Relaxed surfaces of YCu4P2 (P42/mnm)

Miller indices refer to the conventional cell with roughly a = 7.2 Å, c = 3.9 Å. A slab's termination, or an adsorbate's site, needn't be the most stable one. Unless it was free, the lattice is the bulk crystal's, which may come from another functional.

A (101) slab (24 Cu, 12 P and 6 Y atoms), relaxed in RPBE with the first 14 atoms held:
42
Lattice="7.3255 0 0 0 8.2725 0 0 0 25.0726" pbc="T T F"
P 5.767 1.298 11.053
P 5.222 5.434 11.053
Cu 0.617 0.504 11.47
Cu 3.045 4.64 11.47
Y 0 3.571 12.031
Y 3.663 7.707 12.031
Cu 4.28 2.502 12.592
Cu 6.708 6.638 12.592
P 2.104 1.708 13.008
P 1.559 5.844 13.008
Cu 6.118 0.874 13.446
Cu 4.87 5.01 13.446
Cu 2.455 3.917 14.019
Cu 1.207 8.053 14.019
P 5.228 3.55 7.674
P 5.76 7.687 7.674
Cu 3.129 2.994 8.319
Cu 0.534 7.131 8.319
Y 7.155 1.762 8.593
Y 3.834 5.898 8.593
Cu 4.312 0.739 9.099
Cu 6.676 4.876 9.099
P 1.516 4.087 9.487
P 2.147 8.224 9.487
Cu 4.9 3.241 10.089
Cu 6.088 7.377 10.089
Cu 2.413 2.126 10.628
Cu 1.25 6.263 10.628
P 5.707 3.079 14.456
P 5.281 7.215 14.456
Cu 0.603 2.311 14.758
Cu 3.059 6.447 14.758
Y 3.639 1.183 15.488
Y 0.024 5.32 15.488
Cu 4.325 4.123 16.048
Cu 6.663 8.259 16.048
P 2.056 3.419 16.465
P 1.607 7.555 16.465
Cu 6.153 2.361 16.654
Cu 4.835 6.498 16.654
Cu 1.087 1.431 17.103
Cu 2.576 5.567 17.103

A (101) slab with H added as an adsorbate (24 Cu, 1 H, 12 P and 6 Y atoms), relaxed in RPBE with the first 28 atoms held:
43
Lattice="7.3255 0 0 0 8.2725 0 0 0 25.0726" pbc="T T F"
P 5.228 3.55 6.424
P 5.76 7.687 6.424
Cu 3.129 2.994 7.069
Cu 0.534 7.131 7.069
Y 7.155 1.762 7.343
Y 3.834 5.898 7.343
Cu 4.312 0.739 7.849
Cu 6.676 4.876 7.849
P 1.516 4.087 8.237
P 2.147 8.224 8.237
Cu 4.9 3.241 8.839
Cu 6.088 7.377 8.839
Cu 2.413 2.126 9.378
Cu 1.25 6.263 9.378
P 5.767 1.298 9.803
P 5.222 5.434 9.803
Cu 0.617 0.504 10.22
Cu 3.045 4.64 10.22
Y 0 3.571 10.781
Y 3.663 7.707 10.781
Cu 4.28 2.502 11.342
Cu 6.708 6.638 11.342
P 2.104 1.708 11.758
P 1.559 5.844 11.758
Cu 6.118 0.874 12.196
Cu 4.87 5.01 12.196
Cu 2.455 3.917 12.769
Cu 1.207 8.053 12.769
P 5.718 3.107 13.227
P 5.262 7.207 13.198
Cu 0.61 2.318 13.505
Cu 3.034 6.457 13.481
Y 3.62 1.183 14.22
Y 0.086 5.311 14.194
Cu 4.32 4.09 14.832
Cu 6.684 8.224 14.779
P 2.025 3.39 15.216
P 1.639 7.536 15.223
Cu 6.142 2.292 15.39
Cu 4.814 6.586 15.364
Cu 1.083 1.399 15.858
Cu 2.58 5.545 15.874
H 4.382 5.265 16.242

A (101) slab with H added as an adsorbate (24 Cu, 1 H, 12 P and 6 Y atoms), relaxed in RPBE with the first 28 atoms held:
43
Lattice="7.3255 0 0 0 8.2725 0 0 0 25.0726" pbc="T T F"
P 5.228 3.55 6.424
P 5.76 7.687 6.424
Cu 3.129 2.994 7.069
Cu 0.534 7.131 7.069
Y 7.155 1.762 7.343
Y 3.834 5.898 7.343
Cu 4.312 0.739 7.849
Cu 6.676 4.876 7.849
P 1.516 4.087 8.237
P 2.147 8.224 8.237
Cu 4.9 3.241 8.839
Cu 6.088 7.377 8.839
Cu 2.413 2.126 9.378
Cu 1.25 6.263 9.378
P 5.767 1.298 9.803
P 5.222 5.434 9.803
Cu 0.617 0.504 10.22
Cu 3.045 4.64 10.22
Y 0 3.571 10.781
Y 3.663 7.707 10.781
Cu 4.28 2.502 11.342
Cu 6.708 6.638 11.342
P 2.104 1.708 11.758
P 1.559 5.844 11.758
Cu 6.118 0.874 12.196
Cu 4.87 5.01 12.196
Cu 2.455 3.917 12.769
Cu 1.207 8.053 12.769
P 5.721 3.089 13.212
P 5.255 7.224 13.187
Cu 0.62 2.327 13.514
Cu 3.034 6.448 13.502
Y 3.634 1.182 14.217
Y 7.319 5.308 14.208
Cu 6.683 8.261 14.759
Cu 4.347 4.115 14.874
P 2.082 3.401 15.236
P 1.646 7.573 15.222
Cu 6.149 2.313 15.407
Cu 4.793 6.574 15.355
H 5.426 5.117 15.83
Cu 2.442 5.551 15.834
Cu 1.088 1.427 15.869

A (101) slab with H added as an adsorbate (24 Cu, 1 H, 12 P and 6 Y atoms), relaxed in RPBE with the first 28 atoms held:
43
Lattice="7.3255 0 0 0 8.2725 0 0 0 25.0726" pbc="T T F"
Cu 1.087 1.431 6.72
Cu 2.576 5.567 6.72
Cu 6.153 2.361 7.168
Cu 4.835 6.498 7.168
P 2.056 3.419 7.358
P 1.607 7.555 7.358
Cu 4.325 4.123 7.774
Cu 6.663 8.259 7.774
Y 3.639 1.183 8.335
Y 0.024 5.32 8.335
Cu 0.603 2.311 9.064
Cu 3.059 6.447 9.064
P 5.707 3.079 9.366
P 5.281 7.215 9.366
Cu 2.455 3.917 9.803
Cu 1.207 8.053 9.803
Cu 6.118 0.874 10.377
Cu 4.87 5.01 10.377
P 2.104 1.708 10.814
P 1.559 5.844 10.814
Cu 4.28 2.502 11.231
Cu 6.708 6.638 11.231
Y 0 3.571 11.792
Y 3.663 7.707 11.792
Cu 0.617 0.504 12.353
Cu 3.045 4.64 12.353
P 5.767 1.298 12.769
P 5.222 5.434 12.769
Cu 2.42 2.144 13.191
Cu 1.243 6.283 13.179
Cu 4.917 3.24 13.728
Cu 6.082 7.373 13.699
P 1.558 4.117 14.346
P 2.128 8.247 14.338
Cu 4.29 0.723 14.677
Cu 6.707 4.888 14.666
Y 3.786 5.881 15.142
Y 7.211 1.892 15.204
Cu 3.192 2.994 15.507
Cu 0.499 7.152 15.478
P 5.791 7.93 16.127
P 5.275 3.706 16.155
H 5.242 7.087 17.164

A (101) slab with CH3 added as an adsorbate (1 C, 24 Cu, 3 H, 12 P and 6 Y atoms), relaxed in RPBE with the first 28 atoms held:
46
Lattice="7.3255 0 0 0 8.2725 0 0 0 25.0726" pbc="T T F"
P 5.228 3.55 6.424
P 5.76 7.687 6.424
Cu 3.129 2.994 7.069
Cu 0.534 7.131 7.069
Y 7.155 1.762 7.343
Y 3.834 5.898 7.343
Cu 4.312 0.739 7.849
Cu 6.676 4.876 7.849
P 1.516 4.087 8.237
P 2.147 8.224 8.237
Cu 4.9 3.241 8.839
Cu 6.088 7.377 8.839
Cu 2.413 2.126 9.378
Cu 1.25 6.263 9.378
P 5.767 1.298 9.803
P 5.222 5.434 9.803
Cu 0.617 0.504 10.22
Cu 3.045 4.64 10.22
Y 0 3.571 10.781
Y 3.663 7.707 10.781
Cu 4.28 2.502 11.342
Cu 6.708 6.638 11.342
P 2.104 1.708 11.758
P 1.559 5.844 11.758
Cu 6.118 0.874 12.196
Cu 4.87 5.01 12.196
Cu 2.455 3.917 12.769
Cu 1.207 8.053 12.769
P 5.245 7.242 13.208
P 5.735 3.049 13.259
Cu 0.625 2.304 13.521
Cu 3.042 6.469 13.508
Y 3.557 1.209 14.198
Y 0.049 5.322 14.225
Cu 6.734 8.241 14.665
Cu 4.299 4.145 14.763
P 2.066 3.445 15.205
P 1.603 7.592 15.241
Cu 4.862 6.484 15.383
Cu 6.168 2.468 15.477
Cu 1.047 1.474 15.945
Cu 2.579 5.601 15.865
C 6.582 1.939 17.375
H 5.825 1.208 17.689
H 0.215 1.563 17.808
H 6.399 2.905 17.871

A (101) slab with CH3 added as an adsorbate (1 C, 24 Cu, 3 H, 12 P and 6 Y atoms), relaxed in RPBE with the first 28 atoms held:
46
Lattice="7.3255 0 0 0 8.2725 0 0 0 25.0726" pbc="T T F"
P 5.228 3.55 6.424
P 5.76 7.687 6.424
Cu 3.129 2.994 7.069
Cu 0.534 7.131 7.069
Y 7.155 1.762 7.343
Y 3.834 5.898 7.343
Cu 4.312 0.739 7.849
Cu 6.676 4.876 7.849
P 1.516 4.087 8.237
P 2.147 8.224 8.237
Cu 4.9 3.241 8.839
Cu 6.088 7.377 8.839
Cu 2.413 2.126 9.378
Cu 1.25 6.263 9.378
P 5.767 1.298 9.803
P 5.222 5.434 9.803
Cu 0.617 0.504 10.22
Cu 3.045 4.64 10.22
Y 0 3.571 10.781
Y 3.663 7.707 10.781
Cu 4.28 2.502 11.342
Cu 6.708 6.638 11.342
P 2.104 1.708 11.758
P 1.559 5.844 11.758
Cu 6.118 0.874 12.196
Cu 4.87 5.01 12.196
Cu 2.455 3.917 12.769
Cu 1.207 8.053 12.769
P 5.739 3.102 13.21
P 5.245 7.205 13.234
Cu 0.622 2.328 13.516
Cu 3.051 6.445 13.527
Y 3.62 1.175 14.223
Y 0.042 5.336 14.202
Cu 6.7 0.008 14.744
Cu 4.249 4.091 14.68
P 1.621 7.588 15.215
P 2.064 3.418 15.254
Cu 6.127 2.332 15.386
Cu 4.901 6.498 15.456
Cu 2.5 5.576 15.835
Cu 1.075 1.449 15.883
C 5.409 5.83 17.242
H 6.402 5.351 17.26
H 4.698 5.135 17.708
H 5.465 6.756 17.837
